Relaxed point defects in B2SiBeN4 (I-4)

Each is one defect in a periodic cell, named by the atoms that it adds and removes. Nearby atoms may have rearranged, and its site needn't be the most stable one. Unless it was free, the lattice is the bulk crystal's, which may come from another functional.

One interstitial F atom (B32Be16FN64Si16, charge -1), loosely relaxed in r2SCAN:
129
Lattice="0 -7.7077 -7.557 -7.7077 0 -7.557 7.7077 0 -7.557" pbc="T T T"
N -0.96 -6.621 -19.857
Si 0.004 -7.7 -18.901
B 1.921 -5.776 -18.891
N -2.761 -6.743 -17.954
N -1.068 -4.809 -17.964
N 1.08 -6.741 -17.947
B -1.917 -7.7 -17.008
B 1.929 -7.703 -17.014
Be 0.006 -5.771 -17.009
N -2.906 -4.694 -16.206
N -4.818 -6.861 -16.076
N -0.951 -6.861 -16.077
N 2.899 -6.855 -16.086
N 0.999 -4.686 -16.102
N -0.96 -3.01 -16.065
B 0.012 -7.703 -15.123
B 3.852 -7.697 -15.128
Si -1.906 -5.755 -15.114
Si 1.935 -5.779 -15.132
B 0.068 -3.862 -15.116
N -3.025 -6.831 -14.185
N 0.892 -6.776 -14.174
N -6.864 -6.743 -14.173
N 4.703 -6.734 -14.175
N -4.771 -4.814 -14.168
N -0.599 -4.848 -14.21
N 3.014 -4.813 -14.175
N 0.878 -2.866 -14.168
N -3.062 -2.719 -14.192
N -0.833 -0.952 -14.172
F -2.644 -4.727 -14.11
Be -1.927 -7.702 -13.239
Be 1.934 -7.702 -13.231
Be 5.784 -7.702 -13.232
B -3.88 -5.811 -13.2
B 0.074 -5.776 -13.249
B 3.858 -5.775 -13.231
Be -1.892 -3.819 -13.195
Be 1.94 -3.843 -13.228
B 0.014 -1.916 -13.236
N -4.84 -6.644 -12.279
N -0.955 -6.612 -12.302
N 2.899 -6.618 -12.29
N -6.744 -4.93 -12.293
N 0.998 -4.934 -12.28
N 4.822 -4.929 -12.295
N -4.818 -2.754 -12.289
N -0.948 -2.754 -12.287
N 2.897 -2.766 -12.292
N -2.887 -1.058 -12.286
N 0.968 -1.075 -12.294
N -2.934 -4.976 -12.108
Si -3.848 -7.707 -11.337
Si -0.001 -7.695 -11.35
Si 3.859 -7.696 -11.336
B -1.931 -5.777 -11.299
B 1.936 -5.769 -11.335
B 5.79 -5.775 -11.342
Si 0.009 -3.858 -11.346
Si -3.865 -3.836 -11.311
Si 3.861 -3.846 -11.338
B -1.923 -1.913 -11.338
B 1.931 -1.921 -11.342
N -2.761 -6.764 -10.371
N 1.085 -6.739 -10.394
N -4.954 -4.805 -10.382
N -1.067 -4.808 -10.377
N 2.767 -4.808 -10.399
N -6.626 -2.88 -10.394
N -2.765 -2.871 -10.384
N 1.08 -2.884 -10.4
N 4.945 -2.869 -10.41
N -4.934 -0.952 -10.392
N -1.076 -0.954 -10.396
N 2.773 -0.958 -10.393
B 1.928 -7.699 -9.453
Be -3.852 -5.774 -9.461
Be 0.006 -5.774 -9.451
Be 3.855 -5.773 -9.473
B -5.777 -3.851 -9.461
B 5.776 -3.852 -9.479
B -1.918 -3.841 -9.452
B 1.92 -3.843 -9.462
Be -3.846 -1.914 -9.453
Be 0.003 -1.92 -9.458
Be 3.859 -1.914 -9.457
N -0.956 -6.859 -8.515
N -2.886 -4.691 -8.52
N 0.959 -4.691 -8.526
N -4.807 -2.999 -8.523
N -0.957 -2.999 -8.515
N 2.873 -2.987 -8.538
N -6.742 -0.84 -8.52
N -2.886 -0.849 -8.528
N 0.963 -0.841 -8.527
N 4.824 -0.83 -8.528
B 0.006 -7.703 -7.56
Si -1.921 -5.775 -7.569
Si 1.918 -5.779 -7.571
B -3.85 -3.845 -7.567
B 0.007 -3.845 -7.566
B 3.831 -3.819 -7.601
Si -5.772 -1.918 -7.572
Si -1.923 -1.916 -7.566
Si 1.926 -1.91 -7.566
Si 5.786 -1.905 -7.571
B -3.848 -0.018 -7.555
N -0.841 -4.811 -6.616
N -3.003 -2.883 -6.615
N 0.849 -2.877 -6.616
N -4.704 -0.973 -6.613
N -0.836 -0.96 -6.617
N 2.984 -0.924 -6.614
B 0.005 -5.775 -5.675
Be -1.922 -3.846 -5.673
Be 1.923 -3.847 -5.674
B -3.852 -1.921 -5.673
B 0.006 -1.916 -5.679
B 3.843 -1.872 -5.681
Be -5.783 -0.004 -5.673
N -0.958 -2.762 -4.745
N -2.885 -1.076 -4.737
N 0.967 -1.073 -4.736
Si 0.006 -3.843 -3.79
B -1.924 -1.916 -3.789
B 1.927 -1.917 -3.784
N -1.074 -0.957 -2.838
Be -0.003 -1.925 -1.893
B -1.926 0 -1.895

One interstitial F atom (B32Be16FN64Si16, charge +1), loosely relaxed in r2SCAN:
129
Lattice="0 -7.7077 -7.557 -7.7077 0 -7.557 7.7077 0 -7.557" pbc="T T T"
Be 1.99 -7.673 -20.659
N -1.044 -6.612 -19.848
Si 0.006 -7.673 -18.903
N 1.109 -6.727 -17.956
N -1.075 -4.839 -17.98
N -2.804 -6.734 -17.92
B -1.933 -7.692 -16.996
Be -3.898 -5.782 -16.958
Be 0.01 -5.783 -17.007
B -1.926 -3.877 -17.025
N -0.954 -6.861 -16.072
N 2.891 -6.878 -16.075
N -2.879 -4.706 -16.078
N 0.971 -4.702 -16.077
N -0.966 -3.039 -16.1
N -4.887 -6.831 -15.972
Si 5.711 -5.831 -15.184
B -3.874 -7.682 -15.088
Si -1.917 -5.783 -15.117
Si 1.924 -5.792 -15.123
B 0.001 -3.866 -15.125
B 3.847 -3.856 -15.12
B -3.811 -3.85 -15.112
Si -5.794 -5.665 -14.933
F -6.905 -7.215 -14.605
N 0.848 -6.75 -14.167
N 4.674 -6.767 -14.187
N -2.989 -6.738 -14.151
N -0.838 -4.819 -14.168
N 3.003 -4.826 -14.175
N -2.99 -2.886 -14.162
N 0.841 -2.891 -14.176
N -0.884 -1.013 -14.231
N -4.585 -4.752 -14.139
N -6.673 -5.764 -13.311
B 7.333 -5.765 -13.276
B -0.006 -1.935 -13.25
B -3.78 -5.758 -13.195
B 0.004 -5.785 -13.227
B 3.828 -5.789 -13.231
Be 1.916 -3.86 -13.231
Be -5.65 -3.755 -13.215
Be -1.903 -3.844 -13.221
Be 5.699 -3.842 -13.225
B -3.828 -1.912 -13.223
B 3.832 -1.927 -13.227
N -0.957 -6.631 -12.287
N 2.879 -6.633 -12.291
N -2.842 -4.92 -12.263
N 0.963 -4.941 -12.29
N 4.778 -4.939 -12.286
N -0.949 -2.758 -12.289
N 2.867 -2.772 -12.291
N -4.761 -2.732 -12.268
N -2.872 -1.063 -12.292
N 0.947 -1.047 -12.313
N -4.72 -6.616 -12.23
N -6.455 -4.861 -12.217
Si -7.682 -3.872 -11.36
B 5.774 -1.961 -11.355
Si 3.85 -7.703 -11.334
B -1.902 -5.782 -11.323
B 1.914 -5.788 -11.332
B 5.711 -5.773 -11.312
Si 0.004 -3.855 -11.337
Si 3.817 -3.861 -11.331
Si -3.808 -3.834 -11.316
B -5.759 -1.924 -11.334
B -1.908 -1.905 -11.335
B 1.92 -1.928 -11.333
Si 3.895 -0.029 -11.32
B -5.64 -5.77 -11.239
N -2.754 -6.76 -10.383
N 1.072 -6.757 -10.384
N -1.065 -4.817 -10.371
N 2.749 -4.828 -10.371
N -6.596 -2.936 -10.421
N -2.741 -2.866 -10.375
N 1.072 -2.891 -10.376
N 4.929 -2.917 -10.402
N -4.928 -0.95 -10.374
N 2.768 -0.972 -10.395
N -1.074 -0.93 -10.391
N -4.859 -4.808 -10.331
Be 3.836 -1.953 -9.46
Be 7.7 -2.016 -9.528
B 5.756 -0.039 -9.494
Be -3.835 -5.792 -9.441
Be 0.01 -5.798 -9.445
B -5.755 -3.862 -9.44
B 1.917 -3.872 -9.431
B -1.914 -3.845 -9.443
Be -3.844 -1.911 -9.438
Be -0.004 -1.914 -9.445
B 1.93 -0.009 -9.449
N -0.99 -6.925 -8.563
N -6.781 -0.977 -8.641
N -2.897 -4.699 -8.533
N 0.931 -4.723 -8.457
N -4.807 -3.007 -8.509
N -0.967 -3 -8.499
N 2.889 -3.026 -8.509
N 4.795 -0.876 -8.541
N -2.903 -0.824 -8.5
N 0.965 -0.849 -8.511
B 7.569 -0.254 -7.812
B -0.022 -3.849 -7.561
Si 5.747 -1.977 -7.602
Si -5.786 -1.941 -7.575
Si -1.94 -1.912 -7.554
Si 1.924 -1.94 -7.563
B 0.003 -0.003 -7.557
B 3.832 -0.029 -7.573
N -0.981 -4.834 -6.653
N -3.034 -2.882 -6.615
N 0.848 -2.914 -6.596
N -0.837 -0.973 -6.606
N 3.007 -0.98 -6.612
N -4.73 -0.943 -6.598
B 0.005 -1.94 -5.671
Be -1.918 -0.006 -5.667
Be 1.924 -0.01 -5.67
Be 5.737 -0.035 -5.716
N -0.959 -2.813 -4.758
N -2.886 -1.108 -4.742
N 0.97 -1.098 -4.731
Si -0.002 -0.017 -3.788
N -1.094 -1.003 -2.865
B 1.906 -0.002 -1.889

One interstitial F atom (B32Be16FN64Si16, charge +3), loosely relaxed in r2SCAN:
129
Lattice="0 -7.7077 -7.557 -7.7077 0 -7.557 7.7077 0 -7.557" pbc="T T T"
N -0.965 -6.625 -19.844
B -1.912 -5.773 -18.892
Si -3.868 -7.661 -18.794
N 1.088 -6.74 -17.969
N -2.74 -6.742 -17.919
N -1.072 -4.81 -17.944
B 1.948 -7.678 -17.064
Be -3.853 -5.825 -17.021
Be 0.01 -5.775 -17.014
B 1.929 -3.851 -16.991
Be -0.015 -1.928 -16.985
N 2.891 -6.78 -16.167
N -4.807 -6.879 -16.062
N -0.93 -6.875 -16.067
N -2.889 -4.737 -16.089
N 0.951 -4.68 -16.072
N -1.009 -2.986 -16.048
B 3.883 -7.541 -15.338
Si -5.801 -5.831 -15.116
Si -1.895 -5.813 -15.113
Si 1.936 -5.746 -15.143
B 0 -3.842 -15.11
Si 1.936 -1.935 -15.106
B 0.006 -0.01 -15.112
N -6.864 -6.762 -14.152
N -2.986 -6.753 -14.166
N 0.893 -6.761 -14.187
N 4.707 -6.727 -14.218
N -0.788 -4.867 -14.164
N -4.675 -4.825 -14.204
N 3.026 -4.822 -14.174
F -2.584 -3.232 -14.172
N 0.843 -2.893 -14.16
N -0.859 -0.966 -14.134
B 3.876 -5.777 -13.251
Be 1.88 -7.658 -13.189
Be 5.798 -7.676 -13.24
B -7.695 -5.782 -13.224
B -3.819 -5.806 -13.234
B 0.047 -5.808 -13.228
Be -5.761 -3.876 -13.228
Be 1.946 -3.856 -13.231
B 0.021 -1.941 -13.215
Be -1.736 -4.016 -13.104
B -3.823 -1.987 -12.685
N 2.926 -6.661 -12.305
N -4.797 -6.618 -12.306
N -0.925 -6.64 -12.301
N 1 -4.958 -12.291
N 4.833 -4.951 -12.302
N -6.723 -4.935 -12.296
N -2.857 -4.949 -12.287
N -0.929 -2.797 -12.252
N 2.903 -2.776 -12.298
N 0.975 -1.094 -12.29
N -4.805 -2.842 -12.182
N -2.854 -1.088 -12.109
Si 3.871 -3.861 -11.364
B 1.953 -1.928 -11.353
Si 0.017 0 -11.35
B -5.769 -5.784 -11.348
B -1.885 -5.807 -11.333
B 1.937 -5.797 -11.337
Si -7.697 -3.856 -11.339
Si -3.8 -3.933 -11.252
Si 0.054 -3.883 -11.317
B -1.83 -1.985 -11.227
B -5.812 -1.923 -11.243
N 1.104 -6.761 -10.387
N -2.738 -6.74 -10.415
N -4.937 -4.827 -10.377
N -1.045 -4.833 -10.382
N 2.795 -4.84 -10.4
N -6.631 -2.892 -10.364
N -2.729 -2.913 -10.351
N 1.12 -2.903 -10.378
N 4.948 -2.898 -10.407
N -1.039 -0.971 -10.362
N 2.788 -0.957 -10.408
N -4.935 -0.975 -10.349
B -1.888 -7.699 -9.5
Be -3.825 -5.754 -9.482
Be 0.021 -5.804 -9.452
B 1.927 -3.903 -9.493
B 5.786 -3.84 -9.466
Be 0.021 -1.953 -9.458
Be 3.886 -1.917 -9.512
B -1.883 -3.874 -9.426
Be -3.834 -1.94 -9.409
B -5.788 -0.013 -9.42
B -1.898 -0.01 -9.424
N 4.823 -0.796 -8.602
N -0.94 -6.872 -8.52
N -2.864 -4.698 -8.52
N 0.989 -4.713 -8.517
N -4.805 -3.016 -8.506
N -0.92 -3.019 -8.502
N 2.953 -3.035 -8.513
N -6.749 -0.854 -8.495
N -2.864 -0.853 -8.504
N 1.004 -0.83 -8.531
B 3.705 -4.127 -7.792
Si 1.864 -2.001 -7.657
Si -1.889 -5.767 -7.579
B -3.833 -3.854 -7.559
B 0.018 -3.877 -7.562
Si 5.748 -1.83 -7.559
B 0.023 -0.004 -7.558
Si -1.902 -1.938 -7.55
B -3.836 -0.018 -7.549
N 3.047 -0.798 -6.862
N -0.815 -4.82 -6.612
N -2.989 -2.898 -6.612
N 0.891 -2.894 -6.6
N -4.681 -0.972 -6.609
N -0.804 -0.973 -6.613
N 4.033 -1.508 -6.445
Be -1.908 -3.856 -5.676
B -3.834 -1.933 -5.676
B 0.022 -1.931 -5.665
Be -5.762 -0.014 -5.668
Be -1.898 -0.016 -5.67
N -0.938 -2.773 -4.745
N -2.866 -1.09 -4.745
N 1.017 -1.097 -4.734
B -1.906 -1.93 -3.799
Si -3.828 0.001 -3.806
Si 0.023 -0.013 -3.782
N -1.057 -0.971 -2.849

One interstitial F atom (B32Be16FN64Si16, atomic moments summing to 0.8 μB), loosely relaxed in r2SCAN:
129
Lattice="0 -7.7077 -7.557 -7.7077 0 -7.557 7.7077 0 -7.557" pbc="T T T"
N -0.964 -6.621 -19.856
B 1.915 -5.781 -18.898
N 1.08 -6.755 -17.963
N -1.075 -4.812 -17.954
N -2.767 -6.739 -17.947
Be 0.011 -5.789 -17.033
N -4.817 -6.853 -16.07
N -0.953 -6.895 -16.106
N 2.908 -6.872 -16.102
N -2.897 -4.695 -16.118
N 1.03 -4.691 -16.139
N -0.963 -3.026 -16.043
Si 1.961 -5.794 -15.15
B 0.116 -3.851 -15.178
B -3.847 -7.699 -15.11
B 3.851 -7.702 -15.128
Si -1.894 -5.789 -15.142
N -0.363 -5.073 -14.438
N -3.008 -6.757 -14.176
N 0.927 -6.82 -14.191
N -6.862 -6.734 -14.171
N 4.697 -6.737 -14.176
N -4.697 -4.803 -14.163
N 3.011 -4.816 -14.18
N 0.87 -2.88 -14.179
N -3.112 -2.747 -14.164
N -0.844 -0.957 -14.171
F -2.093 -4.615 -13.985
Be -1.926 -7.695 -13.243
Be 5.775 -7.697 -13.23
B -3.874 -5.775 -13.201
B 0.115 -5.833 -13.236
B 3.855 -5.777 -13.231
Be 1.944 -3.848 -13.235
B -0.002 -1.926 -13.249
Be -2.247 -3.591 -12.99
N -4.834 -6.634 -12.292
N -0.961 -6.591 -12.32
N 2.892 -6.617 -12.289
N -6.745 -4.929 -12.294
N 0.99 -4.94 -12.293
N 4.82 -4.931 -12.296
N -0.98 -2.772 -12.307
N 2.897 -2.769 -12.299
N -4.845 -2.74 -12.273
N -2.906 -1.056 -12.286
N 0.958 -1.09 -12.306
N -3.002 -4.929 -12.135
Si -0.006 -3.863 -11.36
B 1.926 -1.931 -11.353
Si -0.003 -0.004 -11.356
Si -0.012 -7.687 -11.346
Si 3.85 -7.687 -11.328
B 1.937 -5.771 -11.331
B 5.784 -5.777 -11.341
B -1.95 -5.75 -11.318
Si -3.924 -3.824 -11.271
Si 3.859 -3.848 -11.341
B -1.941 -1.9 -11.324
N -2.766 -6.752 -10.39
N 1.077 -6.732 -10.392
N -4.97 -4.813 -10.371
N -1.084 -4.804 -10.389
N 2.772 -4.809 -10.392
N -6.634 -2.874 -10.387
N -2.784 -2.867 -10.38
N 1.074 -2.897 -10.412
N 4.944 -2.882 -10.398
N -1.087 -0.966 -10.405
N 2.773 -0.969 -10.406
N -4.944 -0.943 -10.385
B -1.929 -7.706 -9.452
Be -3.851 -5.78 -9.464
Be 3.856 -5.769 -9.453
B 5.777 -3.858 -9.457
B -5.773 -3.843 -9.468
B -1.927 -3.841 -9.451
B 1.921 -3.85 -9.461
Be -0.001 -1.934 -9.467
Be 3.856 -1.923 -9.459
B -1.921 -0.005 -9.46
B 1.931 -0.01 -9.472
B 1.921 -7.692 -9.448
Be 0 -5.771 -9.448
Be -3.856 -1.899 -9.44
N -0.964 -6.856 -8.516
N -2.891 -4.691 -8.524
N 0.963 -4.691 -8.516
N -4.809 -2.993 -8.524
N -0.963 -3.002 -8.518
N 2.881 -3 -8.529
N 0.965 -0.86 -8.544
N -6.747 -0.833 -8.514
N -2.89 -0.839 -8.519
N 4.819 -0.843 -8.523
B 0 -7.698 -7.562
Si -1.928 -5.774 -7.568
Si 1.933 -5.77 -7.56
B -3.852 -3.845 -7.569
B 0.001 -3.846 -7.563
B 3.832 -3.828 -7.575
Si -5.768 -1.909 -7.57
Si -1.927 -1.92 -7.567
Si 1.921 -1.918 -7.571
Si 5.771 -1.917 -7.552
B 0.016 -0.027 -7.585
N -0.845 -4.811 -6.617
N -3.006 -2.885 -6.618
N 0.846 -2.88 -6.613
N -4.696 -0.958 -6.612
N -0.839 -0.962 -6.621
N 2.973 -0.924 -6.616
B 0 -5.773 -5.676
Be -1.926 -3.848 -5.675
Be 1.924 -3.84 -5.667
B -3.849 -1.921 -5.677
B 0 -1.916 -5.674
B 3.794 -1.854 -5.676
Be -5.785 0 -5.676
Be 1.945 -0.009 -5.664
N -0.963 -2.764 -4.741
N -2.883 -1.077 -4.742
N 0.955 -1.064 -4.733
Si 0 -3.843 -3.786
B -1.924 -1.919 -3.787
B 1.904 -1.902 -3.772
Si -3.851 0 -3.79
N -1.081 -0.954 -2.835
Be -0.005 -1.917 -1.886

One interstitial F atom (B32Be16FN64Si16, charge +2, atomic moments summing to 0.7 μB), loosely relaxed in r2SCAN:
129
Lattice="0 -7.7077 -7.557 -7.7077 0 -7.557 7.7077 0 -7.557" pbc="T T T"
N -1.03 -6.62 -19.855
Si 0.012 -7.692 -18.901
N 1.103 -6.724 -17.966
N -1.08 -4.838 -17.968
N -2.796 -6.738 -17.924
B -1.929 -7.697 -16.999
Be -3.886 -5.781 -16.967
Be 0.007 -5.785 -17.002
Be 3.864 -5.799 -17.007
N -0.954 -6.865 -16.074
N 2.891 -6.878 -16.079
N -2.88 -4.704 -16.076
N 0.971 -4.706 -16.079
N -0.963 -3.034 -16.094
N -4.875 -6.842 -15.981
Si 5.692 -5.833 -15.199
B -3.857 -7.698 -15.099
Si -1.914 -5.785 -15.119
Si 1.924 -5.795 -15.121
B 0.001 -3.871 -15.124
B 3.849 -3.865 -15.125
B -3.806 -3.843 -15.119
Si 1.928 -1.963 -15.137
Si -5.755 -5.669 -14.989
F -6.837 -7.18 -14.451
N 0.845 -6.753 -14.168
N 4.674 -6.767 -14.186
N -2.993 -6.746 -14.159
N -0.838 -4.823 -14.168
N 3.006 -4.828 -14.177
N -2.99 -2.884 -14.162
N 0.844 -2.901 -14.176
N -0.868 -1.003 -14.217
N -4.591 -4.755 -14.144
B 7.25 -5.731 -13.278
N -6.765 -5.514 -13.309
B -3.787 -5.765 -13.218
B 0.004 -5.789 -13.227
B 3.827 -5.79 -13.231
Be -1.907 -3.853 -13.225
Be 1.92 -3.871 -13.229
Be 5.69 -3.83 -13.216
B -0.006 -1.953 -13.249
B 3.852 -1.953 -13.229
B -3.825 -1.906 -13.226
Be 2.063 -0.151 -13.114
N -4.789 -6.636 -12.294
N -0.959 -6.634 -12.288
N 2.881 -6.634 -12.292
N -2.86 -4.936 -12.271
N 0.964 -4.945 -12.289
N 4.784 -4.943 -12.284
N -0.953 -2.767 -12.292
N 2.875 -2.783 -12.289
N -4.761 -2.725 -12.266
N -2.871 -1.065 -12.291
N 0.951 -1.075 -12.309
N -6.48 -4.8 -12.195
Si 3.848 -7.705 -11.335
B -1.907 -5.787 -11.332
B 1.916 -5.792 -11.333
B 5.707 -5.768 -11.302
Si 0.002 -3.863 -11.338
Si 3.823 -3.866 -11.324
Si -3.812 -3.838 -11.323
Si 7.701 -3.827 -11.309
B 5.771 -1.952 -11.346
B -5.761 -1.914 -11.329
B -1.91 -1.914 -11.339
B 1.926 -1.949 -11.323
Si 3.886 -0.03 -11.331
B -5.649 -5.791 -11.244
N -2.762 -6.762 -10.391
N 1.074 -6.756 -10.381
N -4.874 -4.823 -10.354
N -1.069 -4.825 -10.375
N 2.752 -4.832 -10.368
N -6.598 -2.915 -10.4
N -2.745 -2.873 -10.383
N 1.075 -2.902 -10.375
N 4.93 -2.912 -10.397
N 2.769 -0.972 -10.399
N -4.929 -0.95 -10.371
N -1.073 -0.935 -10.399
B 5.776 -3.871 -9.458
B -1.917 -3.85 -9.456
Be 7.7 -1.986 -9.497
Be -0.003 -1.919 -9.452
Be 3.842 -1.949 -9.457
B 5.763 -0.041 -9.485
B 1.909 -7.707 -9.445
Be 0.009 -5.801 -9.446
B -5.76 -3.868 -9.44
B 1.926 -3.87 -9.435
Be -3.843 -1.917 -9.443
B 1.933 -0.013 -9.448
N -6.769 -0.941 -8.595
N -0.969 -6.916 -8.534
N -2.905 -4.703 -8.549
N 0.929 -4.726 -8.452
N -4.805 -3.021 -8.519
N -0.966 -3.003 -8.512
N 2.89 -3.025 -8.509
N 4.803 -0.87 -8.535
N -2.897 -0.831 -8.505
N 0.962 -0.848 -8.522
B 7.598 -0.227 -7.756
B -0.026 -3.834 -7.576
Si 5.756 -1.97 -7.595
Si -1.935 -1.919 -7.56
Si 1.924 -1.929 -7.572
B 0.004 -0.004 -7.559
B 3.83 -0.028 -7.572
N -1.01 -4.815 -6.673
N -3.025 -2.894 -6.62
N 0.847 -2.907 -6.604
N -4.701 -0.986 -6.613
N -0.839 -0.974 -6.61
N 3.007 -0.979 -6.613
Be 2.077 -3.715 -5.681
B 0.005 -1.932 -5.674
Be -1.914 -0.008 -5.669
Be 1.923 -0.009 -5.671
Be 5.732 -0.04 -5.717
N -0.962 -2.804 -4.754
N -2.887 -1.108 -4.744
N 0.969 -1.098 -4.731
Si 0.001 -0.014 -3.788
N -1.09 -0.995 -2.855
